Relaxed surfaces of Pd (Fm-3m)

Miller indices refer to the conventional cell with roughly a = 3.9 Å. A slab's termination, or an adsorbate's site, needn't be the most stable one. Unless it was free, the lattice is the bulk crystal's, which may come from another functional.

A (511) slab (Pd14, net moment 5.6 μB), relaxed in r2SCAN:
14
Lattice="2.7665 0 0 -1.3833 7.1876 0 0 0 24.0684" pbc="T T F"
Pd 0 0.023 7.271
Pd 0 2.639 7.931
Pd 0 5.271 8.584
Pd 1.383 0.798 9.454
Pd 1.383 3.485 10.144
Pd 1.383 6.117 10.894
Pd 0 1.603 11.664
Pd 0 4.254 12.405
Pd 0 6.927 13.174
Pd 1.383 2.372 13.925
Pd 1.383 5.059 14.614
Pd 0 0.586 15.485
Pd 0 3.218 16.137
Pd 0 5.834 16.798

A (221) slab (Pd16, net moment 6.9 μB), relaxed in r2SCAN:
16
Lattice="2.7665 0 0 0 8.2996 0 0 0 24.0611" pbc="T T F"
Pd 0 0.087 7.274
Pd 1.383 2.36 7.843
Pd 0 4.608 8.434
Pd 1.383 6.865 9.045
Pd 0 0.907 9.791
Pd 1.383 3.244 10.427
Pd 0 5.547 11.046
Pd 1.383 7.833 11.712
Pd 0 1.85 12.349
Pd 1.383 4.136 13.015
Pd 0 6.439 13.634
Pd 1.383 0.476 14.27
Pd 0 2.818 15.016
Pd 1.383 5.074 15.627
Pd 0 7.323 16.219
Pd 1.383 1.296 16.787

A (221) slab (Pd32, net moment 13.8 μB), relaxed in r2SCAN:
32
Lattice="2.7665 0 0 0 16.5991 0 0 0 24.7132" pbc="T T F"
Pd 0 0.117 7.29
Pd 1.383 2.386 7.862
Pd 1.383 10.677 7.905
Pd 0 12.95 8.45
Pd 0 4.63 8.484
Pd 1.383 6.9 9.075
Pd 1.383 15.188 9.06
Pd 0 9.163 9.679
Pd 0 0.917 9.809
Pd 1.383 11.517 10.415
Pd 1.383 3.24 10.457
Pd 0 13.856 11.05
Pd 0 5.54 11.076
Pd 1.383 7.846 11.675
Pd 1.383 16.139 11.737
Pd 0 10.14 12.337
Pd 0 1.848 12.376
Pd 1.383 4.142 13.038
Pd 1.383 12.448 12.977
Pd 0 6.448 13.637
Pd 0 14.731 13.663
Pd 1.383 0.471 14.298
Pd 1.383 8.748 14.256
Pd 0 11.072 14.904
Pd 0 2.825 15.034
Pd 1.383 5.088 15.638
Pd 1.383 13.4 15.653
Pd 0 7.358 16.229
Pd 0 15.637 16.263
Pd 1.383 1.311 16.808
Pd 1.383 9.602 16.851
Pd 0 11.871 17.424

A (311) slab (Pd13, net moment 5.6 μB), relaxed in r2SCAN:
13
Lattice="2.7665 0 0 -1.3833 4.5878 0 0 0 28.4358" pbc="T T F"
Pd 1.383 4.557 7.253
Pd 0 2.461 8.274
Pd 1.383 0.423 9.527
Pd 1.383 2.928 10.676
Pd 0 0.843 11.859
Pd 0 3.341 13.04
Pd 1.383 1.251 14.218
Pd 1.383 3.749 15.396
Pd 0 1.659 16.577
Pd 0.001 4.163 17.76
Pd 1.384 2.079 18.909
Pd 0 0.041 20.162
Pd 0 2.533 21.182
